Relaxed crystal structures

RuZn (P4/nmm), relaxed in r2SCAN:
{"group": "P4/nmm", "origin": 2, "cell": {"a": 2.832, "c": 6.733}, "sites": [["Ru", "2c", 0.25, 0.25, 0.1209], ["Zn", "2c", 0.25, 0.25, 0.6258]]}

Ac2RuZn (Fm-3m), relaxed in r2SCAN:
{"group": "Fm-3m", "cell": {"a": 7.548}, "sites": [["Ac", "8c", 0.25, 0.25, 0.25], ["Ru", "4a", 0, 0, 0], ["Zn", "4b", 0.5, 0.5, 0.5]]}

Ac2RuZn (P4/mmm), relaxed in r2SCAN:
{"group": "P4/mmm", "cell": {"a": 3.751, "c": 7.821}, "sites": [["Ac", "2h", 0.5, 0.5, 0.2301], ["Ru", "1a", 0, 0, 0], ["Zn", "1b", 0, 0, 0.5]]}

Lu2RuZn (P4/mmm), relaxed in r2SCAN:
{"group": "P4/mmm", "cell": {"a": 3.376, "c": 6.861}, "sites": [["Lu", "2h", 0.5, 0.5, 0.2329], ["Ru", "1a", 0, 0, 0], ["Zn", "1b", 0, 0, 0.5]]}

Th2RuZn (Fm-3m), relaxed in r2SCAN:
{"group": "Fm-3m", "cell": {"a": 7.19}, "sites": [["Th", "8c", 0.25, 0.25, 0.25], ["Ru", "4a", 0, 0, 0], ["Zn", "4b", 0.5, 0.5, 0.5]]}

LuRuZn2 (Fm-3m), relaxed in r2SCAN:
{"group": "Fm-3m", "cell": {"a": 6.363}, "sites": [["Zn", "8c", 0.25, 0.25, 0.25], ["Ru", "4a", 0, 0, 0], ["Lu", "4b", 0.5, 0.5, 0.5]]}

Lu2RuZn (P4/mmm), relaxed in r2SCAN:
{"group": "P4/mmm", "cell": {"a": 4.74, "c": 3.427}, "sites": [["Lu", "2e", 0, 0.5, 0.5], ["Ru", "1a", 0, 0, 0], ["Zn", "1c", 0.5, 0.5, 0]]}

Ac2RuZn (Amm2), relaxed in r2SCAN:
{"group": "Amm2", "cell": {"a": 4.364, "b": 4.39, "c": 11.788}, "sites": [["Ac", "2a", 0, 0, 0.138], ["Ac", "2b", 0.5, 0, 0.8648], ["Ru", "2a", 0, 0, 0.4386], ["Zn", "2b", 0.5, 0, 0.5603]]}

Ac2RuZn (Amm2), relaxed in PBEsol:
{"group": "Amm2", "cell": {"a": 4.308, "b": 4.327, "c": 11.456}, "sites": [["Ac", "2a", 0, 0, 0.138], ["Ac", "2b", 0.5, 0, 0.8607], ["Ru", "2a", 0, 0, 0.4316], ["Zn", "2b", 0.5, 0, 0.5591]]}

Th2RuZn (Amm2), relaxed in r2SCAN:
{"group": "Amm2", "cell": {"a": 3.949, "b": 4.315, "c": 11.174}, "sites": [["Th", "2a", 0, 0, 0.138], ["Th", "2b", 0.5, 0, 0.8556], ["Ru", "2a", 0, 0, 0.384], ["Zn", "2b", 0.5, 0, 0.5554]]}

Lu2RuZn (P4/mmm), relaxed in r2SCAN:
{"group": "P4/mmm", "cell": {"a": 3.382, "c": 13.609}, "sites": [["Lu", "1c", 0.5, 0.5, 0], ["Lu", "2h", 0.5, 0.5, 0.2356], ["Lu", "1d", 0.5, 0.5, 0.5], ["Ru", "2g", 0, 0, 0.124], ["Zn", "2g", 0, 0, 0.3679]]}

Lu2RuZn (Amm2), relaxed in r2SCAN:
{"group": "Amm2", "cell": {"a": 4.342, "b": 3.575, "c": 10.465}, "sites": [["Lu", "2a", 0, 0, 0.138], ["Lu", "2b", 0.5, 0, 0.8484], ["Ru", "2a", 0, 0, 0.4193], ["Zn", "2b", 0.5, 0, 0.5634]]}
